Relaxed surfaces of MgSiAs2 (I-42d)

Miller indices refer to the conventional cell with roughly a = 5.9 Å, c = 10.7 Å. A slab's termination, or an adsorbate's site, needn't be the most stable one. Unless it was free, the lattice is the bulk crystal's, which may come from another functional.

A (103) slab (32 As, 16 Mg and 16 Si atoms), relaxed in r2SCAN with the first 26 atoms held:
64
Lattice="10.7754 0 0 3.2499 11.3804 0 0 0 26.5295" pbc="T T F"
As 5.785 2.964 11.087
As 7.41 8.654 11.087
Mg 7.439 0.953 11.357
Mg 9.064 6.643 11.357
As 9.786 2.047 11.739
As 11.411 7.737 11.739
Mg 2.052 5.568 12.12
Mg 3.676 11.259 12.12
As 2.893 0.712 12.39
As 4.518 6.403 12.39
Si 5.814 4.494 12.883
Si 7.439 10.184 12.883
As 8.042 5.17 13.265
As 9.667 10.861 13.265
Si 9.577 3.419 13.646
Si 11.202 9.109 13.646
As 11.686 4.356 14.14
As 13.311 10.046 14.14
Mg 2.564 2.345 14.409
Mg 4.189 8.035 14.409
As 4.912 3.439 14.791
As 6.537 9.129 14.791
Mg 6.327 1.27 15.172
Mg 7.952 6.96 15.172
As 8.794 2.104 15.442
As 10.419 7.795 15.442
As 6.181 1.991 7.514
As 10.338 1.781 7.815
As 12.223 7.303 8.051
Si 8.151 0.972 8.215
As 5.634 6.628 8.432
Mg 1.492 0.098 8.571
As 4.301 0.624 8.645
Si 9.981 7.042 8.556
Mg 3.295 5.627 8.73
Mg 6.649 4.322 9.015
Mg 8.614 9.516 9.019
As 9.252 4.968 9.23
As 10.95 10.526 9.462
Si 10.647 3.112 9.778
Si 12.466 8.78 9.843
As 2.169 3.698 10.1
As 3.899 9.518 10.184
Si 5.354 7.621 10.496
Si 3.745 1.95 10.577
Si 9.962 0.183 15.944
Si 11.672 5.809 16.039
As 1.412 0.931 16.373
As 3.162 6.568 16.369
Si 6.162 10.55 16.681
Si 4.763 4.817 16.751
As 8.355 11.281 17.058
As 6.937 5.632 17.305
Mg 8.855 3.702 17.532
Mg 9.778 9.185 17.477
As 11.986 10.742 17.839
Mg 1.809 3.071 17.897
Mg 3.118 8.728 17.876
Si 7.328 7.785 17.986
As 10.972 5.075 18.116
Si 5.728 1.688 18.293
As 5.578 9.23 18.517
As 4.307 3.504 18.698
As 7.928 1.488 19.001
